Relaxed structures from a DFT study of these cases:
- trimethylaluminium adsorbed on a full inhibitor layer of acetic acid (bound by AcOH + OH* → C2H3O2* + H2O; 5.4 per nm²) on amorphous Al2O3 with 7.2 OH per nm²
- the reaction O-H* + AlMe3 → O-AlMe2* + CH4 (AlMe3 = trimethylaluminium) at a full inhibitor layer of acetic acid (bound by AcOH + OH* → C2H3O2* + H2O; 5.4 per nm²) on amorphous Al2O3 with 7.2 OH per nm²
- the reaction [C2H3O2]* + AlMe3 → Me* + [C2H3O2]AlMe2* (AlMe3 = trimethylaluminium) at a full inhibitor layer of acetic acid (bound by AcOH + OH* → C2H3O2* + H2O; 5.4 per nm²) on amorphous Al2O3 with 7.2 OH per nm²
- trimethylaluminium adsorbed on a full inhibitor layer of acetic acid (bound by AcOH + OH* → C2H3O2* + H2O; 5.4 per nm²), less one molecule per cell, on amorphous Al2O3 with 7.2 OH per nm²
- the reaction O-H* + AlMe3 → O-AlMe2* + CH4 (AlMe3 = trimethylaluminium) at a full inhibitor layer of acetic acid (bound by AcOH + OH* → C2H3O2* + H2O; 5.4 per nm²), less one molecule per cell, on amorphous Al2O3 with 7.2 OH per nm²
- the reaction [C2H3O2]* + AlMe3 → Me* + [C2H3O2]AlMe2* (AlMe3 = trimethylaluminium) at a full inhibitor layer of acetic acid (bound by AcOH + OH* → C2H3O2* + H2O; 5.4 per nm²), less one molecule per cell, on amorphous Al2O3 with 7.2 OH per nm²
- the reaction AlMe3 → AlMe2* + Me* (AlMe3 = trimethylaluminium) at a full inhibitor layer of acetic acid (bound by AcOH + OH* → C2H3O2* + H2O; 5.4 per nm²), less one molecule per cell, on amorphous Al2O3 with 7.2 OH per nm²

They can include metastable forms and reference structures, such as a clean host or a free molecule. Learned potentials proposed many of the starting structures, and made any amorphous part.

A slab (Al37C15H35O67), relaxed in r2SCAN+rVV10 with the first 52 atoms held:
154
Lattice="10.3634 0 0 -0.0736 10.699 0 0 0 30" pbc="T T F"
H 0.559 4.656 6
H 9.607 0.713 6.199
H 5.632 10.403 6.731
O 0.467 5.129 6.829
O 9.748 10.666 6.761
H 9.216 6.821 7.071
O 5.081 10.394 7.52
H 5.85 3.325 7.611
H 1.074 0.032 7.696
O 8.667 6.339 7.703
O 9.895 2.857 7.856
O 7.309 9.059 7.923
O 7.394 1.112 8.008
O 5.21 2.731 8.013
O 2.407 3.369 8.13
Al 9.449 4.684 8.081
Al 1.776 5.05 8.104
O 2.843 6.349 8.106
Al 8.641 10.293 8.097
O 1.708 0.529 8.281
Al 1.059 2.227 8.485
Al 5.694 1.061 8.626
O 7.882 4.029 8.639
O 9.609 8.793 8.656
Al 8.473 2.212 8.85
Al 5.698 9.097 8.78
Al 8.071 7.672 8.858
O 3.776 9.044 9.201
Al 3.864 3.176 9.336
O 0.419 4.942 9.326
O 9.387 0.712 9.424
Al 3.141 7.388 9.432
O 4.031 1.361 9.509
O 6.329 7.542 9.528
Al 2.936 10.63 9.5
O 5.972 10.427 9.972
Al 6.879 4.149 10.114
O 0.801 2.328 10.245
O 5.134 4.168 10.174
Al 10.305 8.272 10.16
O 1.593 7.613 10.329
O 9.011 7.104 10.36
O 7.605 2.534 10.503
O 2.728 4.054 10.619
Al 0.226 0.58 10.739
O 4.096 6.629 10.674
Al 0.954 4.024 10.781
O 1.936 10.629 10.955
O 7.274 5.504 11.122
Al 5.875 6.843 11.183
O 9.971 9.604 11.252
Al 4.009 4.947 11.604
Al 5.889 10.149 11.624
Al 8.893 5.905 11.667
O 10.039 4.524 11.907
Al 8.069 1.893 12.084
Al 2.003 7.331 12.114
O 6.393 8.498 12.124
O 9.736 1.288 12.234
O 6.904 0.639 12.525
O 2.444 5.677 12.553
O 5.286 5.939 12.628
O 4.456 10.625 12.571
Al 2.574 10.475 12.686
O 0.339 7.501 12.75
O 4.422 3.646 12.906
Al 10.072 9.144 12.931
O 2.898 8.61 13.038
O 7.702 3.247 13.151
O 2.353 1.482 13.334
O 8.589 5.93 13.407
O 0.885 10.259 13.54
Al 0.441 1.271 13.719
Al 6.06 3.557 13.714
Al 9.473 4.314 13.78
Al 5.648 0.48 13.925
Al 6.937 8.61 13.852
O 8.708 8.581 13.927
Al 3.558 2.524 14.074
O 0.155 2.922 14.243
Al 2.131 5.39 14.272
Al 5.094 6.17 14.333
Al 9.678 6.955 14.431
O 5.328 2.081 14.487
O 0.435 5.534 14.598
O 5.49 7.876 14.601
Al 3.67 8.36 14.668
O 3.42 6.505 14.842
O 6.792 10.168 14.758
O 2.73 3.847 14.968
O 6.1 4.864 14.961
O 4.135 10.265 15.058
O 9.535 0.908 15.249
O 0.45 8.078 15.422
O 8.681 4.009 15.487
H 2.096 3.535 15.657
Al 8.132 10.622 15.823
O 3.312 1.395 15.939
Al 9.728 2.63 15.884
O 8.441 6.675 15.861
Al 7.506 5.161 16.04
O 2.489 8.616 16.034
C 3.819 0.288 16.108
H 8.233 7.5 16.345
C 1.383 8.016 16.252
O 0.912 3.045 16.773
O 8.331 9.149 16.843
O 7.307 0.957 17.016
O 5.92 6.546 17.231
H 4.63 9.548 17.439
H 0.354 6.639 17.525
C 1.246 7.262 17.526
C 4.05 10.468 17.474
O 8.912 2.387 17.567
H 2.132 6.645 17.677
C 7.871 1.754 17.849
O 7.093 4.765 17.756
H 4.681 0.546 17.999
H 1.118 0.839 17.97
C 1.276 2.969 18.01
H 3.124 10.295 18.02
C 6.235 5.696 18.078
C 8.784 9.262 18.087
H 1.212 7.967 18.361
H 8.674 7.151 18.516
O 9.384 10.251 18.463
O 1.654 4 18.603
C 1.254 1.644 18.684
H 6.286 2.45 19.047
C 8.455 8.109 18.989
C 7.235 1.927 19.182
H 7.38 8.129 19.185
H 2.161 1.52 19.275
H 0.412 1.626 19.377
H 4.874 4.937 19.505
C 5.686 5.667 19.463
H 7.02 0.949 19.614
H 5.276 6.635 19.737
H 7.872 2.512 19.84
H 2.949 6.644 19.904
H 8.999 8.198 19.925
H 4.045 2.801 19.988
H 6.448 5.346 20.172
Al 1.931 4.27 20.491
H 1.319 6.786 20.549
C 2.254 6.221 20.634
H 9.73 4.214 20.67
C 3.492 3.09 20.891
H 10.333 2.695 21.339
C 0.176 3.767 21.264
H 3.193 2.158 21.382
H 4.218 3.569 21.557
H 2.661 6.459 21.623
H 0.069 4.171 22.277

A slab (Al37C15H35O67), relaxed in r2SCAN+rVV10 with the first 52 atoms held:
154
Lattice="10.3634 0 0 -0.0736 10.699 0 0 0 30" pbc="T T F"
H 0.559 4.656 6
H 9.607 0.713 6.199
H 5.632 10.403 6.731
O 0.467 5.129 6.829
O 9.748 10.666 6.761
H 9.216 6.821 7.071
O 5.081 10.394 7.52
H 5.85 3.325 7.611
H 1.074 0.032 7.696
O 8.667 6.339 7.703
O 9.895 2.857 7.856
O 7.309 9.059 7.923
O 7.394 1.112 8.008
O 5.21 2.731 8.013
O 2.407 3.369 8.13
Al 9.449 4.684 8.081
Al 1.776 5.05 8.104
O 2.843 6.349 8.106
Al 8.641 10.293 8.097
O 1.708 0.529 8.281
Al 1.059 2.227 8.485
Al 5.694 1.061 8.626
O 7.882 4.029 8.639
O 9.609 8.793 8.656
Al 8.473 2.212 8.85
Al 5.698 9.097 8.78
Al 8.071 7.672 8.858
O 3.776 9.044 9.201
Al 3.864 3.176 9.336
O 0.419 4.942 9.326
O 9.387 0.712 9.424
Al 3.141 7.388 9.432
O 4.031 1.361 9.509
O 6.329 7.542 9.528
Al 2.936 10.63 9.5
O 5.972 10.427 9.972
Al 6.879 4.149 10.114
O 0.801 2.328 10.245
O 5.134 4.168 10.174
Al 10.305 8.272 10.16
O 1.593 7.613 10.329
O 9.011 7.104 10.36
O 7.605 2.534 10.503
O 2.728 4.054 10.619
Al 0.226 0.58 10.739
O 4.096 6.629 10.674
Al 0.954 4.024 10.781
O 1.936 10.629 10.955
O 7.274 5.504 11.122
Al 5.875 6.843 11.183
O 9.971 9.604 11.252
Al 4.009 4.947 11.604
Al 5.9 10.142 11.63
Al 8.89 5.904 11.66
O 10.038 4.526 11.905
Al 8.066 1.9 12.088
Al 2.003 7.332 12.116
O 6.39 8.483 12.137
O 9.735 1.286 12.234
O 6.907 0.642 12.525
O 2.437 5.678 12.557
O 5.291 5.938 12.626
O 4.462 10.619 12.578
Al 2.582 10.48 12.68
O 0.344 7.517 12.76
O 4.423 3.665 12.931
Al 10.08 9.163 12.928
O 2.903 8.612 13.031
O 7.692 3.259 13.148
O 2.352 1.495 13.298
O 8.586 5.948 13.394
O 0.899 10.262 13.555
Al 0.453 1.281 13.71
Al 6.061 3.566 13.744
Al 9.485 4.326 13.77
Al 5.651 0.477 13.928
Al 6.94 8.562 13.871
O 8.72 8.62 13.921
Al 3.549 2.524 14.084
O 0.153 2.923 14.243
Al 2.109 5.398 14.283
Al 5.07 6.155 14.322
Al 9.673 6.981 14.413
O 5.335 2.081 14.489
O 0.41 5.545 14.591
O 5.476 7.851 14.635
Al 3.646 8.347 14.671
O 6.778 10.131 14.735
O 3.405 6.504 14.84
O 2.702 3.851 14.954
O 6.095 4.891 15.011
O 4.129 10.265 15.09
O 9.537 0.909 15.241
O 8.684 4.015 15.449
O 0.399 8.032 15.495
H 2.083 3.541 15.658
O 3.27 1.435 15.847
O 8.27 6.78 15.75
Al 8.131 10.607 15.769
Al 9.703 2.628 15.884
Al 7.559 5.166 16.034
O 2.458 8.623 16.016
C 3.741 0.32 16.08
C 1.296 8.222 16.346
H 8.277 7.498 16.411
O 0.869 3.027 16.796
O 7.209 0.956 16.873
O 8.348 9.233 16.91
O 8.754 2.418 17.501
C 3.832 10.564 17.491
H 3.724 6.796 17.601
H 4.246 9.564 17.57
C 7.723 1.748 17.736
O 7.079 5.015 17.737
C 1.015 8.042 17.795
H 0.264 7.265 17.937
H 4.572 0.59 17.966
C 1.264 3.414 17.96
O 2.107 4.333 18.02
H 2.873 10.619 18.007
H 0.628 8.988 18.187
C 8.542 9.482 18.201
O 9.207 5.4 18.27
H 1.924 7.798 18.337
H 5.131 6.096 18.373
C 8.045 5.227 18.613
C 4.135 6.501 18.573
O 9.144 10.467 18.589
H 7.077 7.997 18.736
H 0.301 1.787 18.982
C 7.031 1.897 19.042
H 6.312 2.717 18.961
C 7.987 8.45 19.132
C 0.752 2.752 19.193
H 4.264 7.418 19.164
H 6.491 0.988 19.298
H 8.738 7.665 19.25
Al 2.989 5.16 19.5
H 4.17 2.839 19.596
H -0.006 3.416 19.618
H 7.754 2.137 19.817
H 1.56 2.67 19.919
C 7.606 5.264 20.048
H 0.616 6.09 20.032
H 7.809 8.892 20.11
H 6.728 5.903 20.154
C 3.98 3.638 20.323
H 7.298 4.268 20.367
C 1.522 5.899 20.616
H 4.956 3.947 20.71
H 8.421 5.608 20.681
H 1.803 6.847 21.088
H 3.455 3.176 21.166
H 1.236 5.223 21.429

A slab (Al36C12H26O67), relaxed in r2SCAN+rVV10 with the first 52 atoms held:
141
Lattice="10.3634 0 0 -0.0736 10.699 0 0 0 27.5" pbc="T T F"
H 0.559 4.656 6
H 9.607 0.713 6.199
H 5.632 10.403 6.731
O 0.467 5.129 6.829
O 9.748 10.666 6.761
H 9.216 6.821 7.071
O 5.081 10.394 7.52
H 5.85 3.325 7.611
H 1.074 0.032 7.696
O 8.667 6.339 7.703
O 9.895 2.857 7.856
O 7.309 9.059 7.923
O 7.394 1.112 8.008
O 5.21 2.731 8.013
O 2.407 3.369 8.13
Al 9.449 4.684 8.081
Al 1.776 5.05 8.104
O 2.843 6.349 8.106
Al 8.641 10.293 8.097
O 1.708 0.529 8.281
Al 1.059 2.227 8.485
Al 5.694 1.061 8.626
O 7.882 4.029 8.639
O 9.609 8.793 8.656
Al 8.473 2.212 8.85
Al 5.698 9.097 8.78
Al 8.071 7.672 8.858
O 3.776 9.044 9.201
Al 3.864 3.176 9.336
O 0.419 4.942 9.326
O 9.387 0.712 9.424
Al 3.141 7.388 9.432
O 4.031 1.361 9.509
O 6.329 7.542 9.528
Al 2.936 10.63 9.5
O 5.972 10.427 9.972
Al 6.879 4.149 10.114
O 0.801 2.328 10.245
O 5.134 4.168 10.174
Al 10.305 8.272 10.16
O 1.593 7.613 10.329
O 9.011 7.104 10.36
O 7.605 2.534 10.503
O 2.728 4.054 10.619
Al 0.226 0.58 10.739
O 4.096 6.629 10.674
Al 0.954 4.024 10.781
O 1.936 10.629 10.955
O 7.274 5.504 11.122
Al 5.875 6.843 11.183
O 9.971 9.604 11.252
Al 4.009 4.947 11.604
Al 5.898 10.151 11.624
Al 8.889 5.901 11.667
O 10.041 4.528 11.907
Al 8.079 1.897 12.084
Al 2.012 7.332 12.115
O 6.413 8.5 12.117
O 9.742 1.279 12.241
O 6.913 0.644 12.517
O 2.44 5.676 12.555
O 5.284 5.944 12.628
O 4.464 10.631 12.569
Al 2.583 10.483 12.677
O 0.363 7.521 12.785
O 4.426 3.642 12.891
Al 10.08 9.161 12.932
O 2.913 8.62 13.014
O 7.719 3.256 13.149
O 2.346 1.495 13.294
O 8.604 5.943 13.411
O 0.898 10.257 13.568
Al 0.457 1.281 13.724
Al 6.064 3.559 13.693
Al 9.477 4.316 13.785
Al 6.954 8.612 13.848
Al 5.659 0.482 13.923
O 8.729 8.592 13.937
Al 3.561 2.519 14.065
O 0.152 2.926 14.244
Al 2.133 5.395 14.281
Al 5.1 6.178 14.339
Al 9.703 6.973 14.43
O 5.347 2.088 14.469
O 0.436 5.54 14.616
O 5.493 7.889 14.575
Al 3.675 8.355 14.642
O 6.813 10.173 14.741
O 3.423 6.515 14.832
O 6.115 4.868 14.931
O 2.725 3.844 14.954
O 4.169 10.264 15.07
O 9.561 0.921 15.286
O 8.694 4.023 15.504
H 2.11 3.478 15.642
O 0.399 8.028 15.571
O 3.298 1.429 15.819
Al 8.125 10.661 15.822
Al 9.76 2.654 15.919
O 8.4 6.708 15.85
Al 7.509 5.17 16.008
O 2.482 8.661 15.975
C 3.795 0.333 16.063
H 8.234 7.525 16.359
C 1.313 8.351 16.355
O 0.926 3.037 16.792
O 7.23 1.037 16.92
O 8.297 9.228 16.901
O 5.583 6.536 17.119
H 0.099 5.442 17.431
C 3.992 10.614 17.464
O 8.849 2.407 17.573
H 4.072 9.537 17.57
H 5.038 0.358 17.702
O 6.923 4.869 17.681
C 7.754 1.839 17.774
C 1.052 8.451 17.823
C 1.29 3.729 17.864
C 5.894 5.648 17.917
H 3.322 0.348 18.132
H 0.231 7.801 18.112
H 0.772 9.482 18.057
C 8.414 9.33 18.222
C 0.329 4.809 18.294
O 2.356 3.542 18.415
H 1.953 8.205 18.382
H 9.752 4.361 18.617
H 8.337 7.201 18.566
H 5.978 2.386 18.784
O 8.862 10.317 18.77
H 4.356 4.633 18.948
H 6.841 8.063 18.86
C 6.996 2.082 19.032
C 7.926 8.126 18.978
H 0.763 5.396 19.1
C 5.125 5.381 19.169
H 4.616 6.285 19.497
H 6.95 1.143 19.586
H 7.479 2.847 19.631
H 5.771 4.99 19.954
H 8.183 8.217 20.029

A slab (Al37C15H35O67), relaxed in r2SCAN+rVV10 with the first 52 atoms held:
154
Lattice="10.3634 0 0 -0.0736 10.699 0 0 0 30" pbc="T T F"
H 0.559 4.656 6
H 9.607 0.713 6.199
H 5.632 10.403 6.731
O 0.467 5.129 6.829
O 9.748 10.666 6.761
H 9.216 6.821 7.071
O 5.081 10.394 7.52
H 5.85 3.325 7.611
H 1.074 0.032 7.696
O 8.667 6.339 7.703
O 9.895 2.857 7.856
O 7.309 9.059 7.923
O 7.394 1.112 8.008
O 5.21 2.731 8.013
O 2.407 3.369 8.13
Al 9.449 4.684 8.081
Al 1.776 5.05 8.104
O 2.843 6.349 8.106
Al 8.641 10.293 8.097
O 1.708 0.529 8.281
Al 1.059 2.227 8.485
Al 5.694 1.061 8.626
O 7.882 4.029 8.639
O 9.609 8.793 8.656
Al 8.473 2.212 8.85
Al 5.698 9.097 8.78
Al 8.071 7.672 8.858
O 3.776 9.044 9.201
Al 3.864 3.176 9.336
O 0.419 4.942 9.326
O 9.387 0.712 9.424
Al 3.141 7.388 9.432
O 4.031 1.361 9.509
O 6.329 7.542 9.528
Al 2.936 10.63 9.5
O 5.972 10.427 9.972
Al 6.879 4.149 10.114
O 0.801 2.328 10.245
O 5.134 4.168 10.174
Al 10.305 8.272 10.16
O 1.593 7.613 10.329
O 9.011 7.104 10.36
O 7.605 2.534 10.503
O 2.728 4.054 10.619
Al 0.226 0.58 10.739
O 4.096 6.629 10.674
Al 0.954 4.024 10.781
O 1.936 10.629 10.955
O 7.274 5.504 11.122
Al 5.875 6.843 11.183
O 9.971 9.604 11.252
Al 4.009 4.947 11.604
Al 5.907 10.147 11.629
Al 8.891 5.889 11.652
O 10.033 4.506 11.906
Al 8.075 1.905 12.091
Al 2.013 7.319 12.123
O 6.401 8.487 12.133
O 9.748 1.292 12.243
O 6.921 0.642 12.528
O 2.424 5.649 12.562
O 5.294 5.934 12.606
O 4.471 10.641 12.567
Al 2.6 10.518 12.676
O 0.356 7.535 12.776
Al 10.098 9.188 12.931
O 4.39 3.685 12.96
O 2.914 8.634 12.987
O 7.691 3.259 13.156
O 2.36 1.548 13.341
O 8.608 5.951 13.387
O 0.926 10.281 13.555
Al 0.476 1.293 13.716
Al 6.048 3.583 13.72
Al 9.503 4.324 13.789
Al 5.657 0.496 13.922
Al 6.951 8.575 13.864
O 8.737 8.676 13.94
Al 3.524 2.589 14.207
O 0.142 2.908 14.292
Al 2.146 5.338 14.313
Al 5.059 6.177 14.291
Al 9.728 6.979 14.383
O 5.331 2.096 14.485
O 0.432 5.512 14.564
O 5.485 7.862 14.617
Al 3.648 8.364 14.621
O 6.77 10.137 14.748
O 3.392 6.55 14.765
O 6.135 4.947 14.948
O 4.133 10.262 15.059
O 2.904 3.969 15.232
O 9.515 0.865 15.255
O 8.662 4 15.497
O 0.419 7.997 15.511
O 8.355 6.789 15.696
Al 8.182 10.454 15.769
O 3.247 1.393 15.863
Al 9.636 2.571 15.895
Al 7.574 5.231 15.982
O 2.47 8.65 15.961
C 3.721 0.272 16.064
C 1.312 8.28 16.338
H 8.461 7.432 16.424
H 6.648 2.937 16.562
H 5.18 3.848 16.725
O 8.501 9.115 16.898
H 5.184 2.101 17.047
O 0.589 3.143 16.987
H 5.023 6.189 17.008
O 7.305 0.612 17.099
C 5.737 3.019 17.14
Al 3.052 4.336 17.068
O 8.736 2.224 17.547
C 4.107 5.948 17.545
H 3.46 6.825 17.489
H 4.179 9.452 17.494
C 3.793 10.464 17.459
O 1.394 5.088 17.561
O 7.186 5.268 17.706
C 0.623 4.118 17.804
C 1.037 8.268 17.794
C 7.83 1.443 17.907
H 6.45 7.975 17.936
H 4.547 0.448 17.972
H 0.319 7.492 18.041
H 2.837 10.528 17.975
H 0.565 9.218 18.063
H 5.953 3.258 18.172
C 8.221 9.207 18.207
H 1.957 8.149 18.36
H 2.404 2.165 18.451
C 3.084 3.011 18.561
H 4.4 5.824 18.595
O 8.781 6.559 18.592
C 6.864 8.714 18.622
H 6.202 9.58 18.61
C 7.794 5.853 18.709
H 4.052 2.606 18.845
H 9.229 3.866 18.983
O 8.986 9.722 18.992
C 10.287 4.058 19.119
C 7.364 1.474 19.327
H 6.308 1.225 19.399
H 2.744 3.58 19.439
H 0.33 3.189 19.641
H 6.906 8.329 19.637
H 0.097 4.967 19.683
H 7.557 2.447 19.769
H 7.937 0.719 19.87
C 7.146 5.585 20.041
H 6.16 6.052 20.052
H 6.979 4.516 20.176
H 7.754 5.982 20.849

A slab (Al37C14H31O67), relaxed in r2SCAN+rVV10 with the first 52 atoms held:
149
Lattice="10.3634 0 0 -0.0736 10.699 0 0 0 30" pbc="T T F"
H 0.559 4.656 6
H 9.607 0.713 6.199
H 5.632 10.403 6.731
O 0.467 5.129 6.829
O 9.748 10.666 6.761
H 9.216 6.821 7.071
O 5.081 10.394 7.52
H 5.85 3.325 7.611
H 1.074 0.032 7.696
O 8.667 6.339 7.703
O 9.895 2.857 7.856
O 7.309 9.059 7.923
O 7.394 1.112 8.008
O 5.21 2.731 8.013
O 2.407 3.369 8.13
Al 9.449 4.684 8.081
Al 1.776 5.05 8.104
O 2.843 6.349 8.106
Al 8.641 10.293 8.097
O 1.708 0.529 8.281
Al 1.059 2.227 8.485
Al 5.694 1.061 8.626
O 7.882 4.029 8.639
O 9.609 8.793 8.656
Al 8.473 2.212 8.85
Al 5.698 9.097 8.78
Al 8.071 7.672 8.858
O 3.776 9.044 9.201
Al 3.864 3.176 9.336
O 0.419 4.942 9.326
O 9.387 0.712 9.424
Al 3.141 7.388 9.432
O 4.031 1.361 9.509
O 6.329 7.542 9.528
Al 2.936 10.63 9.5
O 5.972 10.427 9.972
Al 6.879 4.149 10.114
O 0.801 2.328 10.245
O 5.134 4.168 10.174
Al 10.305 8.272 10.16
O 1.593 7.613 10.329
O 9.011 7.104 10.36
O 7.605 2.534 10.503
O 2.728 4.054 10.619
Al 0.226 0.58 10.739
O 4.096 6.629 10.674
Al 0.954 4.024 10.781
O 1.936 10.629 10.955
O 7.274 5.504 11.122
Al 5.875 6.843 11.183
O 9.971 9.604 11.252
Al 4.009 4.947 11.604
Al 5.891 10.153 11.627
Al 8.89 5.898 11.656
O 10.04 4.521 11.909
Al 8.064 1.905 12.094
Al 2.004 7.318 12.123
O 6.379 8.493 12.129
O 9.74 1.302 12.236
O 6.905 0.642 12.532
O 2.424 5.647 12.558
O 5.298 5.929 12.617
O 4.457 10.645 12.564
Al 2.586 10.515 12.68
O 0.342 7.524 12.76
O 4.411 3.652 12.929
Al 10.09 9.178 12.931
O 2.895 8.635 12.999
O 7.674 3.25 13.161
O 2.357 1.544 13.338
O 8.602 5.943 13.395
O 0.906 10.291 13.548
Al 0.467 1.308 13.708
Al 6.041 3.563 13.737
Al 9.527 4.343 13.781
Al 5.636 0.495 13.922
Al 6.934 8.591 13.853
O 8.712 8.638 13.909
Al 3.526 2.583 14.182
O 0.184 2.942 14.266
Al 2.153 5.345 14.306
Al 5.069 6.175 14.305
Al 9.694 6.985 14.388
O 5.315 2.086 14.525
O 0.447 5.551 14.593
O 5.492 7.86 14.624
Al 3.64 8.372 14.631
O 3.394 6.563 14.75
O 6.76 10.147 14.75
O 6.095 4.902 15.001
O 4.11 10.234 15.042
O 9.484 0.925 15.213
O 2.966 3.992 15.188
O 0.397 8.081 15.429
O 8.707 4.037 15.458
O 8.339 6.77 15.756
Al 8.135 10.576 15.766
O 3.212 1.339 15.894
Al 9.671 2.613 15.878
Al 7.566 5.188 16.005
O 2.446 8.607 16.014
C 3.731 0.242 16.079
C 1.289 8.166 16.299
H 8.317 7.516 16.386
O 0.767 2.81 16.902
Al 3.531 4.317 16.934
O 8.447 9.185 16.87
O 7.262 0.78 17.041
H 5.408 2.483 17.001
H 5.113 6.419 17.07
H 3.471 6.952 17.318
C 3.95 10.426 17.446
O 8.658 2.438 17.489
C 4.145 6.118 17.481
H 4.124 9.357 17.462
H 4.941 0.241 17.748
C 4.754 3.001 17.701
O 7.096 5.127 17.708
C 0.996 7.798 17.715
C 7.761 1.645 17.839
H 0.132 7.139 17.769
C 1.16 3.263 18.012
H 3.229 0.008 18.135
O 2.08 4.126 18.059
C 8.728 9.437 18.14
H 1.855 7.318 18.177
H 4.203 2.251 18.271
H 0.796 8.721 18.266
H 5.385 3.55 18.401
O 9.451 10.358 18.479
O 9.122 5.375 18.626
H 4.312 6.025 18.564
C 7.91 5.24 18.727
H 7.144 8.122 18.747
C 8.097 8.497 19.12
H 0.192 1.773 19.199
H 6.288 1.256 19.345
C 7.292 1.659 19.256
C 0.593 2.778 19.304
H 8.766 7.644 19.264
H 10.145 3.46 19.57
H 7.337 2.664 19.663
H 7.991 1.031 19.814
H 1.356 2.833 20.078
H 6.321 4.622 20.058
C 7.214 5.245 20.066
H 7.971 8.995 20.08
H 6.886 6.267 20.272
H 7.902 4.944 20.854

A slab (Al36C12H26O67), relaxed in r2SCAN+rVV10 with the first 52 atoms held:
141
Lattice="10.3634 0 0 -0.0736 10.699 0 0 0 27.5" pbc="T T F"
H 0.559 4.656 6
H 9.607 0.713 6.199
H 5.632 10.403 6.731
O 0.467 5.129 6.829
O 9.748 10.666 6.761
H 9.216 6.821 7.071
O 5.081 10.394 7.52
H 5.85 3.325 7.611
H 1.074 0.032 7.696
O 8.667 6.339 7.703
O 9.895 2.857 7.856
O 7.309 9.059 7.923
O 7.394 1.112 8.008
O 5.21 2.731 8.013
O 2.407 3.369 8.13
Al 9.449 4.684 8.081
Al 1.776 5.05 8.104
O 2.843 6.349 8.106
Al 8.641 10.293 8.097
O 1.708 0.529 8.281
Al 1.059 2.227 8.485
Al 5.694 1.061 8.626
O 7.882 4.029 8.639
O 9.609 8.793 8.656
Al 8.473 2.212 8.85
Al 5.698 9.097 8.78
Al 8.071 7.672 8.858
O 3.776 9.044 9.201
Al 3.864 3.176 9.336
O 0.419 4.942 9.326
O 9.387 0.712 9.424
Al 3.141 7.388 9.432
O 4.031 1.361 9.509
O 6.329 7.542 9.528
Al 2.936 10.63 9.5
O 5.972 10.427 9.972
Al 6.879 4.149 10.114
O 0.801 2.328 10.245
O 5.134 4.168 10.174
Al 10.305 8.272 10.16
O 1.593 7.613 10.329
O 9.011 7.104 10.36
O 7.605 2.534 10.503
O 2.728 4.054 10.619
Al 0.226 0.58 10.739
O 4.096 6.629 10.674
Al 0.954 4.024 10.781
O 1.936 10.629 10.955
O 7.274 5.504 11.122
Al 5.875 6.843 11.183
O 9.971 9.604 11.252
Al 4.009 4.947 11.604
Al 5.891 10.151 11.624
Al 8.891 5.905 11.669
O 10.038 4.527 11.906
Al 8.072 1.896 12.085
Al 2.003 7.33 12.116
O 6.403 8.5 12.12
O 9.737 1.285 12.235
O 6.904 0.643 12.525
O 2.442 5.676 12.55
O 5.285 5.942 12.627
O 4.459 10.621 12.575
Al 2.575 10.474 12.685
O 0.339 7.504 12.756
O 4.428 3.64 12.894
Al 10.074 9.149 12.931
O 2.895 8.611 13.042
O 7.708 3.248 13.156
O 2.355 1.483 13.319
O 8.591 5.932 13.413
O 0.888 10.26 13.543
Al 0.451 1.276 13.717
Al 6.06 3.555 13.706
Al 9.483 4.313 13.78
Al 6.941 8.616 13.849
Al 5.649 0.481 13.927
O 8.714 8.586 13.935
Al 3.555 2.528 14.068
O 0.16 2.925 14.233
Al 2.136 5.385 14.271
Al 5.099 6.175 14.335
Al 9.686 6.957 14.428
O 5.328 2.083 14.487
O 0.438 5.537 14.597
O 5.492 7.883 14.589
Al 3.671 8.356 14.672
O 3.423 6.507 14.833
O 6.801 10.174 14.757
O 2.727 3.846 14.949
O 6.114 4.869 14.945
O 4.14 10.253 15.071
O 9.558 0.92 15.262
O 0.457 8.067 15.438
O 8.706 4.009 15.503
H 2.095 3.54 15.662
Al 8.148 10.637 15.809
O 3.293 1.396 15.902
Al 9.781 2.641 15.906
O 8.435 6.683 15.869
Al 7.521 5.155 16.017
C 3.789 0.29 16.097
O 2.498 8.589 16.061
H 8.226 7.51 16.346
C 1.387 7.999 16.27
O 0.974 3.032 16.738
O 8.354 9.182 16.851
O 7.306 0.973 16.993
O 5.731 6.583 17.171
C 1.242 7.226 17.538
H 4.353 9.479 17.499
C 3.988 10.502 17.481
O 8.897 2.416 17.57
H 2.045 6.486 17.595
H 0.28 6.721 17.578
O 6.956 4.822 17.697
C 7.837 1.802 17.814
H 4.825 0.47 17.888
C 1.583 3.064 17.912
C 5.989 5.668 17.959
O 2.438 3.898 18.149
C 8.725 9.28 18.119
H 3.091 10.605 18.092
H 0.856 1.094 18.447
H 1.358 7.903 18.388
H 8.577 7.171 18.537
O 9.33 10.243 18.552
C 1.182 2.02 18.917
H 6.11 2.353 18.898
H 4.398 4.752 18.989
H 7.199 8.129 19.032
C 8.291 8.127 18.98
C 7.128 2.021 19.107
C 5.219 5.442 19.218
H 0.327 2.396 19.483
H 7.075 1.069 19.64
H 2.004 1.852 19.61
H 4.778 6.376 19.561
H 7.641 2.767 19.706
H 5.845 4.997 19.99
H 8.714 8.221 19.976
